Relaxed structures from a DFT study of an extra F atom in amorphous W2N

They can include metastable forms, forms that only their symmetry keeps from distorting, and reference structures, such as a clean host or a free molecule. Many lattices were held, and may come from another functional. Learned potentials proposed many of the starting structures, and made any amorphous part.

A cell of the glass with one added F atom (1 F, 36 N and 72 W atoms), relaxed in r2SCAN:
109
Lattice="11.146 -0.1408 -0.1651 -0.1446 11.2553 0.0448 -0.1724 0.0462 11.4868" pbc="T T T"
N 0.97 5.765 0.171
W 7.321 8.341 0.187
W 6.748 1.223 0.309
W 1.323 7.6 0.599
W 10.328 9.009 0.59
W 3.766 4.015 0.733
W 4.3 7.613 0.821
W 6.391 5.796 0.989
W 5.408 10.32 1.247
W 8.423 3.792 1.331
N 3.224 5.876 1.3
N 3.335 10.944 1.334
W 9.524 0.696 1.392
W 8.818 6.692 1.717
N 0.528 0.96 1.824
W 11.063 2.794 1.816
N 0.982 9.312 1.751
N 7.113 9.615 1.926
W 5.906 3.176 1.981
W 1.545 5.157 2.198
W 2.896 9.385 2.482
W 4.543 1.039 2.578
W 4.41 5.734 2.926
N 4.157 7.742 2.896
W 6.248 8.002 2.914
W 8.902 9.463 2.857
W 7.326 0.502 3.056
W 10.027 4.99 3.245
W 0.226 7.753 3.179
W 0.331 10.63 3.163
N 1.399 3.243 3.332
W 7.095 5.167 3.524
W 8.734 2.624 3.617
N 5.309 4.013 3.84
N 0.795 5.861 3.948
W 3.168 3.471 4.021
W 8.665 7.156 4.311
N 4.045 1.652 4.445
N 3.152 9.95 4.404
N 0.77 0.914 4.47
W 6.119 2.295 4.745
N 5.788 8.946 4.72
W 4.969 10.719 4.702
W 10.021 0.206 4.877
W 2.592 6.133 4.872
N 9.955 3.796 5.024
W 0.36 2.756 5.149
W 1.735 8.728 5.126
W 7.622 9.84 5.116
W 10.392 8.889 5.45
W 2.164 0.01 5.565
W 6.297 7.213 5.611
W 8.265 4.621 5.835
W 5.19 4.791 5.776
W -0.13 6.192 5.76
N 3.134 7.681 6.077
W 8.281 1.636 6.214
W 3.932 2.051 6.53
W 2.234 4.303 6.646
N 3.943 11.172 6.557
W 8.681 7.301 6.915
W 6.08 0.133 7.069
N 9.742 5.484 7.134
F 5.617 9.15 7.176
N 0.703 3.109 7.277
W 6.371 3.051 7.373
W 4.066 6.586 7.423
W 1.546 7.349 7.534
N 10.106 8.759 7.507
W 0.711 10.193 7.516
W 8.775 10.33 7.554
W 10.479 1.672 7.728
W 6.666 5.694 8.061
W 8.793 3.77 8.298
N 2.27 9.307 8.343
W 0.287 5.07 8.363
W 3.29 0.058 8.463
W 4.098 4.129 8.525
N 10.57 11.078 8.493
N 7.065 10.582 8.663
N 5.396 7.342 8.774
W 6.978 8.52 8.816
W 2.04 2.322 8.926
N 8.214 6.868 8.922
W 7.722 1.291 9.068
N 0.253 7.069 9.119
W 5.024 1.828 9.311
W 3.711 8.566 9.362
W 9.775 8.076 9.469
N 10.044 4.518 9.844
N 0.067 2.303 9.876
W 2.155 6.223 9.876
W 5.53 10.557 9.974
N 2.056 0.357 10.097
W 6.604 3.767 10.248
W 5.074 6.002 10.226
W 9.642 10.775 10.261
N 3.498 4.805 10.364
W 8.467 5.554 10.575
W 9.355 2.715 10.741
N 2.534 8.101 10.824
N 8.401 0.739 11.023
W 0.666 3.948 11.098
N 2.264 2.726 11.152
N 5.05 9.031 11.156
W 0.643 0.994 11.322
N 9.054 7.478 11.324
W 3.519 1.177 11.39
N 5.082 2.673 11.36

A cell of the glass after its guest was taken out (36 N and 72 W atoms), relaxed in r2SCAN:
108
Lattice="11.146 -0.1408 -0.1651 -0.1446 11.2553 0.0448 -0.1724 0.0462 11.4868" pbc="T T T"
N 0.986 5.714 0.185
W 7.048 8.275 0.244
W 6.747 1.207 0.341
W 1.185 7.573 0.521
W 10.239 9.013 0.59
W 3.791 4.033 0.689
W 4.224 7.611 0.847
W 6.409 5.78 0.962
N 3.253 5.858 1.297
W 5.414 10.335 1.294
W 9.531 0.701 1.43
W 8.429 3.747 1.373
N 3.319 10.961 1.362
W 8.819 6.71 1.7
N 0.933 9.286 1.726
N 0.528 0.952 1.835
W -0.034 2.936 1.974
W 5.889 3.183 1.964
N 7.096 9.623 2
W 1.58 5.159 2.201
W 2.854 9.38 2.459
W 4.566 1.039 2.624
W 4.436 5.728 2.939
N 4.164 7.733 2.91
W 8.894 9.496 2.936
W 6.292 7.953 2.972
W 7.316 0.523 3.108
W 10.066 4.996 3.2
W 0.232 7.748 3.175
W 0.314 10.624 3.156
N 1.437 3.241 3.341
W 7.122 5.172 3.528
W 8.793 2.631 3.657
N 5.331 4.031 3.852
N 0.834 5.872 3.937
W 3.203 3.477 4.04
W 8.739 7.14 4.284
N 3.164 9.942 4.393
N 0.792 0.902 4.468
N 4.074 1.662 4.484
N 5.827 8.947 4.724
W 6.147 2.324 4.752
W 4.973 10.703 4.755
W 10.055 0.198 4.929
W 2.593 6.124 4.931
N 10.058 3.838 5.006
W 1.729 8.732 5.095
W 0.435 2.745 5.19
W 7.636 9.841 5.17
W 10.414 8.867 5.521
W 1.998 11.242 5.641
W 6.324 7.21 5.726
W 8.288 4.548 5.82
W 5.174 4.802 5.828
W -0.136 6.105 5.753
N 3.055 7.686 6.106
W 8.285 1.585 6.239
W 3.917 2.058 6.552
N 3.923 11.173 6.572
W 2.279 4.314 6.721
W 8.719 7.23 6.848
W 6.055 0.123 7.107
N 9.743 5.401 7.144
N 5.361 8.376 7.156
N 0.716 3.112 7.307
W 6.382 2.979 7.385
W 4.177 6.748 7.506
W 1.576 7.315 7.534
W 0.677 10.169 7.545
N 10.002 8.7 7.63
W 8.715 10.292 7.617
W 10.507 1.631 7.731
W 6.773 5.569 8.114
W 8.811 3.684 8.313
W 0.289 5.035 8.39
N 2.214 9.294 8.37
W 3.266 0.063 8.464
W 4.212 4.176 8.54
N 10.541 11.046 8.51
W 6.574 8.309 8.608
N 7 10.447 8.658
N 8.19 6.946 8.84
W 2.08 2.351 8.953
W 7.705 1.213 9.108
N 0.336 7.021 9.24
W 5.022 1.826 9.345
W 3.669 8.598 9.417
W 9.909 7.888 9.534
W 2.248 6.185 9.812
N 0.079 2.297 9.87
N 10.025 4.486 9.864
W 5.489 10.499 9.963
N 2.056 0.37 10.109
W 5.247 6.195 10.148
W 6.641 3.756 10.324
N 3.655 4.894 10.349
W 9.659 10.802 10.299
W 8.489 5.643 10.512
W 9.336 2.67 10.762
N 2.506 8.02 10.867
N 8.385 0.695 11.067
N 2.315 2.766 11.124
W 0.668 3.921 11.108
N 4.887 9.096 11.221
W 0.634 1.001 11.326
N 8.767 7.658 11.265
W 3.53 1.189 11.424
N 5.088 2.667 11.366

A cell of the glass after its guest was taken out (36 N and 72 W atoms), relaxed in r2SCAN:
108
Lattice="11.146 -0.1408 -0.1651 -0.1446 11.2553 0.0448 -0.1724 0.0462 11.4868" pbc="T T T"
N 0.969 5.765 0.161
W 7.304 8.335 0.21
W 6.744 1.23 0.321
W 1.315 7.596 0.584
W 10.316 9.015 0.59
W 3.772 4.054 0.705
W 4.28 7.642 0.825
W 6.381 5.837 0.984
W 8.416 3.806 1.334
N 3.223 5.896 1.288
W 5.399 10.312 1.254
N 3.331 10.964 1.343
W 9.521 0.684 1.405
W 8.821 6.679 1.725
N 0.973 9.307 1.741
N 0.524 0.96 1.819
W 11.058 2.794 1.809
N 7.104 9.61 1.939
W 5.893 3.179 1.971
W 1.55 5.159 2.191
W 2.879 9.401 2.484
W 4.552 1.025 2.59
W 4.416 5.753 2.916
N 4.133 7.76 2.908
W 8.886 9.435 2.862
W 6.197 8.058 2.994
W 7.307 0.433 3.079
W 0.228 7.745 3.174
W 0.32 10.628 3.158
N 1.402 3.229 3.318
W 10.03 4.966 3.268
W 7.086 5.165 3.529
W 8.706 2.588 3.598
N 5.291 4.01 3.825
W 3.163 3.471 4.007
N 0.79 5.853 3.951
W 8.686 7.135 4.301
N 4.039 1.645 4.443
N 3.148 9.951 4.407
N 0.75 0.905 4.472
W 6.126 2.291 4.722
W 4.981 10.665 4.746
W 9.996 0.183 4.84
W 2.594 6.135 4.856
N 5.711 8.859 4.929
N 9.896 3.712 5.012
W 0.352 2.747 5.131
W 1.722 8.737 5.118
W 7.577 9.766 5.183
W 10.377 8.893 5.452
W 2.178 0.022 5.554
W 6.346 7.111 5.612
W 8.266 4.593 5.831
W 5.171 4.746 5.772
W -0.106 6.21 5.774
N 3.119 7.7 6.062
W 8.3 1.638 6.211
W 3.926 2.043 6.524
W 2.232 4.292 6.635
N 3.968 11.13 6.573
W 8.688 7.308 6.913
W 6.112 0.223 7.06
N 9.754 5.465 7.107
N 0.703 3.099 7.271
W 6.381 3.04 7.385
W 4.074 6.607 7.385
W 1.557 7.358 7.518
N 10.108 8.762 7.521
W 0.715 10.197 7.51
W 8.774 10.332 7.566
W 10.484 1.662 7.734
W 6.688 5.676 8.07
W 8.811 3.759 8.294
W 0.305 5.066 8.348
N 2.267 9.323 8.34
W 3.31 0.063 8.46
W 4.114 4.139 8.51
N 10.567 11.068 8.492
N 5.403 7.445 8.649
N 7.058 10.586 8.646
W 2.048 2.326 8.929
N 8.251 6.863 8.9
W 6.992 8.55 8.855
W 7.73 1.294 9.092
N 0.273 7.071 9.124
W 5.017 1.849 9.329
W 3.714 8.583 9.356
W 9.834 8.033 9.483
N 10.05 4.51 9.836
N 0.07 2.301 9.879
W 2.178 6.228 9.852
W 5.522 10.565 9.954
N 2.067 0.369 10.102
W 5.102 6.078 10.184
W 6.611 3.798 10.256
N 3.544 4.843 10.34
W 9.642 10.777 10.271
W 8.485 5.566 10.565
W 9.351 2.724 10.757
N 2.535 8.106 10.819
N 8.4 0.745 11.038
N 2.281 2.752 11.147
W 0.671 3.95 11.095
N 5.043 9.046 11.15
W 0.642 0.993 11.315
N 9.018 7.5 11.321
W 3.526 1.197 11.402
N 5.093 2.696 11.361

A cell of the glass with one added F atom (1 F, 36 N and 72 W atoms), relaxed in r2SCAN:
109
Lattice="11.2979 0.0015 0.185 0.0006 11.2636 0.0506 0.1836 0.0491 11.0177" pbc="T T T"
N 3.482 10.007 0.15
N 7.416 0.605 0.377
N 7.093 7.861 0.572
W 6.743 9.89 0.573
W 10.636 4.36 0.749
N 1.992 7.998 0.731
N 7.2 3.187 0.778
W 3.478 5.379 0.913
W 11.109 1.185 1.07
N 1.334 5.176 1.066
W 8.513 6.501 1.167
W 0.24 7.034 1.174
W 1.541 9.881 1.308
W 1.695 3.104 1.362
W 5.806 1.465 1.508
W 5.901 4.552 1.571
N 8.482 9.78 1.737
W 5.603 7.409 1.793
W 4.398 9.964 1.989
N 11.007 10.65 2.102
W 8.108 0.405 2.311
W 8.376 3.997 2.367
N 9.32 2.019 2.458
W 2.942 7.75 2.581
W 10.166 8.85 2.644
W 2.977 0.903 2.694
N 0.811 1.691 2.665
W 3.905 3.311 2.891
W 1.757 5.352 3.147
N 8.682 7.536 3.241
W 10.165 5.946 3.315
N 6.778 1.574 3.422
W 10.636 3.269 3.478
W 4.522 5.761 3.645
W 7.212 6.212 3.638
W 0.544 11.013 3.639
W 7.641 9.363 3.723
W 5.472 0.139 3.908
W 0.753 7.966 4.144
N 8.795 11.061 4.339
W 1.516 2.68 4.41
W 6.169 3.283 4.408
W 8.561 1.864 4.522
W 5.191 8.389 4.488
W 2.881 9.816 4.457
N 2.186 0.648 4.619
N 6.374 10.015 5.242
W 8.647 4.616 5.258
W 0.322 5.273 5.328
W 9.529 7.487 5.294
N 0.914 9.738 5.336
W 3.279 4.368 5.41
W 2.916 7.013 5.407
W 3.745 1.638 5.508
W 10.113 10.01 5.482
N 7.743 6.627 6.034
W 5.728 5.962 6.066
W 10.639 2.843 6.203
N 6.72 4.172 6.194
W 0.896 0.739 6.256
N 9.054 1.473 6.378
W 4.643 10.473 6.412
W 7.299 8.587 6.561
W 1.899 9.169 7.051
N 8.824 10.086 7.112
W 7.805 2.737 7.216
W 5.095 3.404 7.211
N 4.594 1.242 7.268
N 9.217 4.14 7.265
W 1.724 3.445 7.385
N 2.755 7.337 7.426
W 0.74 6.636 7.511
W 4.739 7.851 7.575
F 6.99 0.759 7.704
W 9.178 6.194 7.664
W 9.97 0.424 7.803
N 5.893 9.549 7.789
W 3.379 5.44 7.971
W 10.163 8.774 8.133
W 2.785 0.644 8.213
N 0.632 0.815 8.334
N 6.482 3.105 8.745
N 7.564 5.675 8.753
W 7.695 10.035 8.841
N 9.065 2.035 8.866
W 10.407 3.865 8.935
N 2.256 9.942 8.88
W 5.471 1.367 9.098
W 5.684 5.421 9.245
W 4.426 10.013 9.18
N 5.618 7.378 9.492
N 9.738 10.469 9.524
W 7.747 7.654 9.608
W 1.189 2.253 9.722
W 3.62 3.264 9.791
W 1.297 8.234 9.842
W 0.482 10.655 9.812
N 6.13 10.831 9.93
W 1.529 5.138 9.952
N 3.107 6.41 9.983
W 10.43 6.58 10.019
W 8.165 4.731 10.447
N 10.675 2.645 10.698
N 4.841 1.837 10.84
W 8.789 2.142 10.806
N 4.994 4.452 10.809
W 4.054 8.005 10.772
W 9.818 9.006 10.95
W 3.126 0.761 11.067

A cell of the glass after its guest was taken out (36 N and 72 W atoms), relaxed in r2SCAN:
108
Lattice="11.2979 0.0015 0.185 0.0006 11.2636 0.0506 0.1836 0.0491 11.0177" pbc="T T T"
W 2.893 0.698 0.061
N 3.484 10.001 0.145
N 7.441 0.607 0.341
N 7.101 7.879 0.574
W 6.761 9.9 0.592
N 1.967 8.015 0.712
N 7.214 3.193 0.755
W 10.653 4.385 0.772
W 3.492 5.374 0.9
W 11.106 1.179 1.076
N 1.353 5.175 1.051
W 8.518 6.515 1.183
W 0.241 7.034 1.174
W 1.53 9.891 1.309
W 1.711 3.09 1.368
W 5.829 1.443 1.486
W 5.913 4.545 1.559
N 8.498 9.769 1.749
W 5.605 7.402 1.768
W 4.385 9.972 1.979
N 11.004 10.655 2.122
W 8.129 0.399 2.296
W 8.379 4 2.374
N 9.315 2.025 2.47
W 2.936 7.749 2.566
W 2.956 0.895 2.723
N 0.811 1.687 2.674
W 10.18 8.849 2.663
W 3.921 3.296 2.898
W 1.762 5.347 3.134
W 10.16 5.934 3.313
N 8.696 7.539 3.283
N 6.771 1.573 3.396
W 10.632 3.264 3.479
W 4.523 5.76 3.623
W 7.201 6.229 3.632
W 7.656 9.363 3.728
W 0.54 11.002 3.668
W 5.469 0.149 3.894
W 0.749 7.942 4.138
N 8.807 11.055 4.337
W 1.53 2.71 4.403
W 6.215 3.316 4.39
W 2.882 9.814 4.433
W 8.55 1.852 4.511
W 5.2 8.39 4.458
N 2.155 0.658 4.659
N 6.37 10.01 5.221
W 8.624 4.634 5.265
W 0.333 5.262 5.331
W 9.557 7.458 5.334
N 0.92 9.684 5.306
W 3.309 4.364 5.401
W 2.923 7.007 5.381
W 3.726 1.653 5.545
W 10.131 9.979 5.511
W 5.738 5.947 6.065
N 7.761 6.622 6.093
W 10.607 2.858 6.185
N 6.713 4.157 6.228
W 0.859 0.828 6.268
N 9.001 1.449 6.372
W 4.641 10.491 6.383
W 7.309 8.592 6.552
W 1.893 9.168 7.024
N 8.808 10.107 7.105
N 4.69 1.195 7.249
W 7.841 2.744 7.24
W 5.093 3.376 7.262
N 9.246 4.155 7.263
W 1.741 3.452 7.385
N 2.761 7.34 7.403
W 0.755 6.64 7.504
W 4.739 7.893 7.502
W 9.118 6.184 7.731
N 5.902 9.614 7.746
W 9.889 0.443 7.845
W 3.411 5.452 7.952
W 10.127 8.76 8.125
W 2.789 0.628 8.187
N 0.599 0.819 8.317
N 6.542 2.808 8.672
N 7.468 5.65 8.813
W 7.64 10.052 8.812
N 9.11 2.079 8.877
W 10.462 3.907 8.933
N 2.239 9.943 8.861
W 5.437 1.268 9.115
W 4.39 9.97 9.156
W 5.6 5.603 9.367
N 5.6 7.567 9.444
N 9.723 10.451 9.533
W 7.763 7.69 9.605
W 1.202 2.253 9.719
W 3.638 3.249 9.788
W 1.268 8.248 9.818
W 0.463 10.668 9.794
W 1.55 5.134 9.934
N 6.092 10.764 9.94
N 3.167 6.386 9.986
W 10.438 6.581 10.026
W 8.182 4.777 10.483
N 10.702 2.671 10.708
N 4.813 1.799 10.844
W 8.817 2.162 10.817
N 4.995 4.39 10.81
W 4.039 8.002 10.805
W 9.818 9.004 10.969

A cell of the glass after its guest was taken out (36 N and 72 W atoms), relaxed in r2SCAN:
108
Lattice="11.2979 0.0015 0.185 0.0006 11.2636 0.0506 0.1836 0.0491 11.0177" pbc="T T T"
W 2.986 0.74 0.094
N 3.54 10.008 0.157
N 7.298 0.605 0.546
N 7.185 7.893 0.592
W 6.78 9.879 0.566
W 10.622 4.266 0.659
N 2.002 8.005 0.718
N 7.21 3.136 0.768
W 11.05 1.135 0.947
W 3.441 5.37 0.928
N 1.291 5.104 1.076
W 8.577 6.498 1.141
W 0.266 6.973 1.155
W 1.626 9.9 1.319
W 1.618 3.03 1.44
W 5.89 4.545 1.537
W 5.748 1.531 1.558
W 5.618 7.358 1.732
N 8.513 9.87 1.764
W 4.496 9.88 1.967
N 11.047 10.599 1.991
W 8.171 0.533 2.339
W 8.344 4.023 2.335
W 2.941 7.722 2.559
W 10.177 8.847 2.603
W 3.232 0.848 2.725
N 0.52 1.757 2.677
N 9.203 2.15 2.765
W 3.861 3.333 2.916
N 8.645 7.548 3.126
W 1.733 5.325 3.165
W 10.166 5.962 3.292
N 6.719 1.625 3.444
W 0.528 11.132 3.527
W 10.595 3.329 3.582
W 4.507 5.751 3.643
W 7.188 6.227 3.607
W 7.649 9.383 3.678
W 5.509 0.088 3.927
W 0.762 7.983 4.123
W 1.513 2.625 4.387
W 6.155 3.337 4.433
W 2.876 9.798 4.419
N 8.777 11.098 4.369
N 2.271 0.647 4.496
W 5.187 8.342 4.495
W 8.419 1.878 4.686
W 9.471 7.5 5.209
N 6.377 9.936 5.231
W 8.542 4.625 5.273
W 0.326 5.271 5.34
N 0.929 9.791 5.287
W 2.89 7.001 5.418
W 10.114 10.029 5.421
W 3.284 4.363 5.46
W 3.76 1.693 5.596
W 5.737 5.949 6.102
N 7.729 6.634 6.073
W 1.044 0.568 6.203
W 10.599 2.814 6.254
N 6.75 4.131 6.301
W 4.637 10.48 6.396
N 8.958 1.499 6.567
W 7.29 8.589 6.589
N 8.772 10.049 7.036
W 1.881 9.164 7.061
N 9.377 4.275 7.173
N 4.79 1.195 7.324
W 5.168 3.377 7.288
W 1.78 3.384 7.357
N 2.773 7.334 7.438
W 0.777 6.582 7.547
W 10.15 0.302 7.582
W 7.971 2.902 7.585
W 9.186 6.281 7.629
W 4.748 7.911 7.587
N 5.928 9.679 7.769
W 3.439 5.45 7.987
W 10.161 8.739 8.039
W 2.871 0.636 8.193
N 0.719 0.888 8.272
N 7.533 5.784 8.745
W 7.738 10.135 8.812
W 10.513 3.987 8.875
N 2.306 9.945 8.877
N 7.804 1.272 8.968
N 6.506 3.47 8.961
W 5.778 1.448 9.099
W 4.453 10.008 9.188
W 5.634 5.488 9.36
N 9.851 10.457 9.384
N 5.665 7.505 9.454
W 7.797 7.687 9.608
W 1.168 2.268 9.732
W 3.62 3.247 9.793
W 0.564 10.696 9.759
W 1.301 8.256 9.851
W 1.568 5.103 9.952
N 3.16 6.381 10
W 10.433 6.576 10.029
N 6.125 10.802 9.965
W 8.113 4.612 10.322
N 10.515 2.537 10.497
W 8.611 2.032 10.62
N 4.9 1.807 10.788
W 4.082 7.98 10.76
N 4.931 4.396 10.858
W 9.853 9.047 10.899

A cell of the glass after its guest was taken out (36 N and 72 W atoms), relaxed in r2SCAN:
108
Lattice="11.2979 0.0015 0.185 0.0006 11.2636 0.0506 0.1836 0.0491 11.0177" pbc="T T T"
W 3.073 0.762 0.157
N 3.454 10.038 0.175
N 7.398 0.602 0.318
N 7.093 7.842 0.569
W 6.767 9.879 0.561
N 1.991 8.023 0.695
N 7.194 3.209 0.781
W 10.672 4.391 0.756
W 3.471 5.372 0.938
N 1.326 5.192 1.092
W 11.074 1.203 1.153
W 8.542 6.512 1.153
W 0.259 7.071 1.171
W 1.596 9.876 1.34
W 5.814 1.456 1.484
W 1.713 3.122 1.463
W 5.897 4.554 1.603
N 8.515 9.788 1.667
W 5.604 7.428 1.813
W 4.443 9.969 2.006
N 11.054 10.624 2.035
W 8.162 0.423 2.24
W 8.393 4.03 2.36
N 9.337 2.058 2.475
W 2.932 7.755 2.591
W 10.157 8.853 2.613
N 0.799 1.685 2.727
W 2.966 0.87 2.769
W 3.898 3.288 2.935
W 1.724 5.348 3.187
N 8.659 7.533 3.155
W 10.173 5.947 3.333
N 6.784 1.565 3.37
W 10.658 3.284 3.5
W 7.564 9.351 3.618
W 0.512 11.024 3.636
W 4.509 5.76 3.665
W 7.22 6.208 3.659
W 5.444 0.185 3.91
W 0.74 7.973 4.141
N 8.779 11.029 4.234
W 6.168 3.286 4.395
W 8.518 1.856 4.488
W 1.489 2.638 4.532
W 5.141 8.398 4.476
W 2.817 9.818 4.483
N 2.113 0.628 4.752
N 6.38 10.021 5.18
W 8.644 4.581 5.253
W 9.468 7.473 5.265
W 3.265 4.321 5.433
W 0.289 5.197 5.385
W 2.867 6.983 5.421
N 0.825 9.752 5.381
W 10.028 9.993 5.423
W 3.752 1.556 5.584
N 7.682 6.617 5.979
W 5.688 5.943 6.073
W 10.554 2.735 6.215
N 6.711 4.182 6.192
N 8.852 1.399 6.347
W 0.762 0.515 6.443
W 4.664 10.427 6.408
W 7.191 8.567 6.474
W 1.945 9.201 7.061
N 8.737 10.001 7.054
N 4.972 1.186 7.205
W 5.117 3.362 7.207
N 9.252 4.117 7.249
W 7.771 2.751 7.266
W 1.613 3.339 7.463
N 2.707 7.312 7.45
W 9.176 6.174 7.625
W 0.725 6.611 7.557
W 4.687 7.84 7.587
W 9.663 0.38 7.827
N 5.882 9.535 7.78
W 3.358 5.403 7.969
W 10.162 8.723 8.071
W 3.14 0.766 8.212
N 1.195 1.32 8.183
N 7.549 5.695 8.731
N 6.516 3.205 8.8
W 7.616 9.948 8.798
N 2.314 10.033 8.844
N 9.062 2.044 8.885
W 10.384 3.837 8.953
W 5.67 1.398 9.114
W 5.655 5.429 9.244
W 4.441 9.993 9.223
W 0.474 10.864 9.353
N 5.617 7.379 9.482
N 9.731 10.407 9.485
W 7.751 7.621 9.632
W 3.645 3.273 9.798
W 1.253 8.371 9.826
W 1.202 2.264 9.935
W 1.542 5.152 9.947
N 6.137 10.825 9.889
N 3.138 6.378 10.007
W 10.427 6.557 10.008
W 8.142 4.722 10.42
N 4.907 1.901 10.826
N 10.652 2.674 10.775
N 5.002 4.466 10.836
W 4.041 7.996 10.783
W 8.776 2.156 10.855
W 9.927 8.986 10.886

A cell of the glass with one added F atom (1 F, 36 N and 72 W atoms), relaxed in r2SCAN:
109
Lattice="11.3429 0.0958 0.1849 0.0939 11.2047 -0.1757 0.1806 -0.1729 11.2109" pbc="T T T"
N 9.049 7.501 0.091
W 5.35 9.259 0.199
W 10.544 6.157 0.355
W 11.143 0.283 0.517
W 10.373 3.028 0.527
W 7.625 6.041 0.451
W 0.848 8.792 0.54
W 1.766 1.99 0.636
W 2.112 6.328 0.677
W 3.491 3.991 0.777
W 4.979 6.467 0.766
W 4.706 1.325 0.98
N 10.48 9.699 1.154
F 9.003 0.434 1.255
W 7.557 2.471 1.274
N 7.27 9.358 1.344
N 4.13 10.464 1.548
N 6.561 0.783 1.772
W 8.924 8.271 1.927
W 0.961 4.317 1.963
W 3.378 8.462 1.992
N 1.575 7.761 2.147
N 9.335 2.848 2.264
W 5.824 4.206 2.301
W 9.12 4.985 2.297
W 2.179 11.075 2.29
W 11.267 6.906 2.814
W 6.485 8.131 2.876
W 7.574 10.668 2.907
W 11.322 2.101 3.019
W 3.102 2.6 3.025
W 10.667 10.511 2.96
W 3.377 5.449 3.103
N 5.338 6.293 3.082
W 5.757 1.7 3.548
N 10.161 8.444 3.531
N 0.914 10.017 3.637
W 4.664 10.182 3.648
N 1.171 5.61 3.671
N 1.783 1.318 3.91
W 8.29 2.954 4.052
N 9.107 10.887 4.203
N 6.283 3.492 4.295
N 8.553 4.983 4.275
W 8.904 7.01 4.394
N 6.26 -0.014 4.492
N 2.827 4.054 4.505
W 6.525 5.575 4.557
W 4.13 7.474 4.609
N 10.472 2.918 4.735
W 10.811 4.941 4.711
N 5.679 8.786 4.78
W 2.254 9.524 4.855
W 1.144 2.862 5.2
W 3.192 0.622 5.303
N 2.272 7.598 5.305
W 4.566 3.684 5.39
W 9.854 1.16 5.534
W 9.12 9.354 5.554
W 2.115 5.632 5.665
N 8.068 2.113 5.825
N 10.06 7.576 5.98
W 6.682 7.663 6.098
N 0.301 1.38 6.319
N 3.065 2.453 6.269
W 5.768 10.502 6.26
N 7.771 10.411 6.486
N 9.959 5.128 6.557
N 10.507 10.341 6.755
W 4.726 5.925 6.928
W 1.106 10.858 6.895
W 8.729 3.564 7.029
W 4.757 1.642 7.185
N 1.072 6.656 7.307
W 2.712 8.029 7.287
W 0.235 4.684 7.447
W 8.857 6.714 7.435
W 11.2 8.43 7.354
W 7.656 1.046 7.492
W 2.942 3.691 7.823
W 3.487 10.653 7.918
W 10.538 2.156 8.077
N 7.784 5.048 8.135
W 7.757 9.378 8.193
W 6.238 3.573 8.267
N 0.999 3.059 8.415
W 5.217 8.848 8.505
N 4.244 7.033 8.609
W 10.091 10.816 8.81
W 6.517 6.353 9.038
W 1.247 9.579 9.313
W 5.847 0.54 9.429
W 1.355 1.199 9.399
W 1.099 6.78 9.352
W 9.831 7.949 9.502
W 4.009 5.223 9.7
W 3.833 2.236 9.781
W 8.818 4.516 9.796
N 6.456 9.82 9.751
W 8.288 1.901 9.871
N 8.921 9.663 9.992
N 10.356 1.356 10.166
W 1.395 4.129 10.19
W 3.363 7.946 10.26
N 10.717 4.304 10.358
W 6.105 3.67 10.796
N 6.501 7.3 10.834
W 3.166 10.698 10.825
W 7.653 10.852 11.056

A cell of the glass after its guest was taken out (36 N and 72 W atoms), relaxed in r2SCAN:
108
Lattice="11.3429 0.0958 0.1849 0.0939 11.2047 -0.1757 0.1806 -0.1729 11.2109" pbc="T T T"
N 9.069 7.517 0.09
W 5.319 9.247 0.179
W 10.549 6.158 0.339
W 11.139 0.33 0.441
W 7.623 6.081 0.438
W 10.367 2.996 0.532
W 0.787 8.833 0.533
W 1.772 2.02 0.617
W 2.108 6.35 0.691
W 4.957 6.464 0.735
W 3.526 3.995 0.773
W 4.665 1.299 1.021
N 10.402 9.814 1.078
N 7.243 9.364 1.342
W 7.651 2.22 1.444
N 4.096 10.475 1.556
N 6.406 0.693 1.833
W 0.96 4.326 1.947
W 8.928 8.317 1.904
W 3.359 8.473 1.982
N 1.547 7.802 2.137
N 9.375 2.831 2.31
W 5.9 4.179 2.285
W 9.114 4.963 2.272
W 2.149 11.097 2.274
W 11.254 6.915 2.79
W 6.441 8.085 2.836
W 10.566 10.579 2.898
W 7.6 10.69 2.867
W 11.316 2.114 3.007
W 3.096 2.612 3.023
W 3.37 5.445 3.09
N 5.346 6.262 3.106
N 10.179 8.48 3.482
W 5.726 1.707 3.625
N 0.846 10.092 3.601
N 1.168 5.624 3.657
W 4.65 10.163 3.663
N 1.781 1.328 3.913
W 8.278 2.982 4.089
N 8.601 5.017 4.247
N 9.107 10.887 4.249
N 6.277 3.515 4.308
W 8.908 7.059 4.351
N 6.244 -0.007 4.48
N 2.818 4.053 4.509
W 6.559 5.586 4.573
W 4.164 7.455 4.601
N 10.49 2.926 4.738
W 10.803 4.962 4.69
N 5.696 8.777 4.757
W 2.183 9.506 4.766
W 1.137 2.879 5.214
W 3.161 0.613 5.311
N 2.308 7.617 5.295
W 4.557 3.691 5.402
W 9.856 1.168 5.509
W 9.075 9.373 5.595
W 2.113 5.642 5.657
N 8.078 2.075 5.845
N 10.039 7.587 5.953
W 6.673 7.656 6.111
N 0.309 1.359 6.308
N 3.076 2.439 6.285
W 5.769 10.503 6.263
N 9.947 5.124 6.541
N 7.746 10.483 6.503
N 10.542 10.316 6.74
W 4.717 5.932 6.941
W 1.14 10.837 6.874
W 8.715 3.559 7.024
W 4.776 1.631 7.201
N 1.075 6.658 7.287
W 2.695 8.046 7.293
W 11.173 8.414 7.341
W 0.243 4.684 7.409
W 8.845 6.685 7.41
W 7.688 1.064 7.576
W 2.964 3.701 7.82
W 10.544 2.164 8.034
W 3.498 10.695 7.979
N 7.784 5.018 8.159
W 7.758 9.392 8.194
W 6.244 3.542 8.342
N 1.005 3.077 8.399
W 5.215 8.832 8.477
N 4.198 7.041 8.61
W 10.109 10.816 8.805
W 6.531 6.351 9.033
W 1.112 6.772 9.345
W 1.245 9.564 9.302
W 1.379 1.227 9.358
W 5.876 0.507 9.509
W 9.833 7.906 9.469
W 4.037 5.21 9.707
W 3.86 2.232 9.782
W 8.808 4.494 9.83
N 6.468 9.789 9.77
W 8.351 1.835 10.049
N 8.946 9.619 9.957
N 10.46 1.416 10.059
W 1.399 4.144 10.18
W 3.346 7.957 10.264
N 10.716 4.281 10.368
N 6.499 7.311 10.818
W 3.14 10.706 10.831
W 6.194 3.628 10.869
W 7.776 10.75 11.124
